Relaxed structures: Pmmn Ag3Sn(001) on P-6m2 WC(11-20)

2 cells of Ag3Sn(001) on 4 of WC(11-20), with [010] along [1-101]; the film is strained by +3.8% and −4.3% in the plane and +0.7% along its normal. The learned potential PET-MAD placed the film on the substrate, for up to three pairs of terminations. DFT then relaxed up to 6 Å on each side of the interface, with the rest of the substrate held and the rest of the film rigid, and the same atoms of each slab alone.

The interface (36 Ag, 32 C, 12 Sn and 32 W atoms), relaxed in r2SCAN+rVV10:
112
Lattice="2.8329 5.0315 0 -8.4986 5.0315 0 0 0 40.32" pbc="T T F"
W -2.833 2.423 7.228
W 0 2.423 7.228
W -5.666 7.454 7.228
W -2.833 7.454 7.228
C -1.415 0.961 7.26
C -7.081 5.992 7.26
C -4.248 5.992 7.26
C -1.415 5.992 7.26
W 0.001 0.006 8.524
W -5.665 5.037 8.524
W -2.832 5.038 8.524
W 0.001 5.037 8.524
C -4.25 3.365 8.556
C -1.417 3.365 8.556
C 1.415 3.365 8.556
C -4.25 8.396 8.556
W -2.833 2.526 10.025
W 0 2.526 10.025
C -7.084 5.867 10.025
C -4.251 5.867 10.025
C -1.418 5.867 10.025
C 1.415 5.867 10.025
W -5.666 7.557 10.025
W -2.833 7.557 10.025
W 0.001 0 11.47
C -4.252 3.351 11.475
C -1.419 3.351 11.475
C 1.414 3.351 11.475
W -5.665 5.031 11.47
W -2.832 5.031 11.47
W 0.001 5.031 11.47
C -4.252 8.382 11.475
C -1.417 0.844 12.919
W -2.833 2.518 12.93
W 0 2.518 12.93
C -7.079 5.875 12.92
C -4.25 5.875 12.92
C -1.415 5.875 12.92
W -2.833 7.55 12.93
W -5.666 7.551 12.931
W 0.001 0.016 14.369
C -4.25 3.359 14.376
C -1.414 3.361 14.373
C 1.416 3.365 14.375
W -5.666 5.04 14.373
W -2.831 5.041 14.369
W 0 5.041 14.369
C -4.246 8.394 14.376
C -1.42 0.865 15.834
W -2.832 2.53 15.848
W 0.002 2.53 15.845
C -7.08 5.886 15.844
C -4.256 5.891 15.837
C -1.41 5.88 15.846
W -5.664 7.554 15.838
W -2.826 7.557 15.846
C -4.25 3.481 17.138
C -1.426 3.499 17.106
C 1.424 3.482 17.13
C -4.254 8.534 17.109
W -2.857 5.014 17.209
W 2.814 5.014 17.217
W -5.644 4.988 17.258
W 0.021 4.993 17.258
Ag -2.739 2.691 18.902
Sn -5.56 7.58 18.903
Ag -7.146 5.409 19.597
Sn -1.426 5.485 19.582
Ag -0.012 2.906 19.948
Ag -4.199 5.281 19.926
Ag 1.427 5.404 19.911
Ag -2.858 7.942 20.063
Ag -2.128 4.122 21.849
Ag -6.342 6.704 21.87
Ag -0.671 6.751 21.877
Ag -4.996 9.145 21.87
Sn -0.668 1.615 22.573
Sn -4.983 4.185 22.621
Ag 0.696 4.173 22.588
Ag -3.53 6.654 22.623
Sn -1.405 5.429 24.399
Sn -5.655 7.945 24.399
Ag -2.825 2.914 24.451
Ag -7.074 5.43 24.451
Ag 0.011 2.916 25.318
Ag -4.239 5.432 25.318
Ag 1.423 5.428 25.319
Ag -2.826 7.943 25.319
Ag -2.117 4.17 26.991
Ag -6.366 6.686 26.991
Ag -0.695 6.69 26.993
Ag -4.944 9.206 26.993
Sn -0.699 1.654 27.911
Sn -4.948 4.17 27.911
Ag 0.717 4.169 27.859
Ag -3.532 6.685 27.859
Sn -1.406 5.429 29.585
Sn -5.655 7.945 29.585
Ag -2.827 2.916 29.668
Ag -7.077 5.432 29.668
Ag -0.005 2.898 30.492
Ag -4.254 5.414 30.492
Ag 1.437 5.445 30.492
Ag -2.812 7.961 30.492
Ag -2.126 4.158 32.232
Ag -6.375 6.674 32.232
Ag -0.683 6.697 32.229
Ag -4.932 9.213 32.229
Ag 0.721 4.169 32.925
Ag -3.528 6.685 32.925
Sn -0.697 1.654 33.135
Sn -4.947 4.17 33.135

The strained slab of Pmmn Ag3Sn(001) alone (36 Ag and 12 Sn atoms), relaxed in r2SCAN+rVV10:
48
Lattice="2.8329 5.0315 0 -8.4986 5.0315 0 0 0 28" pbc="T T F"
Sn -1.396 5.46 7.055
Sn -5.645 7.976 7.059
Ag -2.812 2.944 7.255
Ag -7.062 5.46 7.254
Ag 0.039 2.961 7.938
Ag 1.419 5.443 7.938
Ag -4.21 5.477 7.937
Ag -2.829 7.959 7.938
Ag -2.093 4.218 9.676
Ag -6.343 6.733 9.676
Ag -0.696 6.701 9.676
Ag -4.945 9.217 9.676
Sn -0.686 1.685 10.523
Sn -4.935 4.2 10.523
Ag 0.731 4.2 10.502
Ag -3.519 6.716 10.502
Sn -1.392 5.458 12.244
Sn -5.641 7.973 12.244
Ag -2.811 2.943 12.296
Ag -7.06 5.458 12.296
Ag 0.024 2.945 13.163
Ag -4.225 5.46 13.163
Ag 1.437 5.456 13.164
Ag -2.813 7.972 13.164
Ag -2.103 4.199 14.836
Ag -6.352 6.714 14.836
Ag -0.682 6.718 14.837
Ag -4.931 9.234 14.837
Ag 0.731 4.198 15.704
Ag -3.518 6.713 15.704
Sn -0.685 1.683 15.756
Sn -4.934 4.198 15.756
Sn -1.392 5.457 17.43
Sn -5.642 7.973 17.43
Ag -2.814 2.945 17.513
Ag -7.063 5.46 17.513
Ag 0.009 2.927 18.337
Ag -4.24 5.442 18.337
Ag 1.451 5.473 18.337
Ag -2.799 7.989 18.337
Ag -2.112 4.186 20.077
Ag -6.361 6.702 20.077
Ag -0.669 6.726 20.074
Ag -4.919 9.241 20.074
Ag 0.735 4.198 20.77
Ag -3.515 6.713 20.77
Sn -0.684 1.682 20.979
Sn -4.933 4.198 20.979
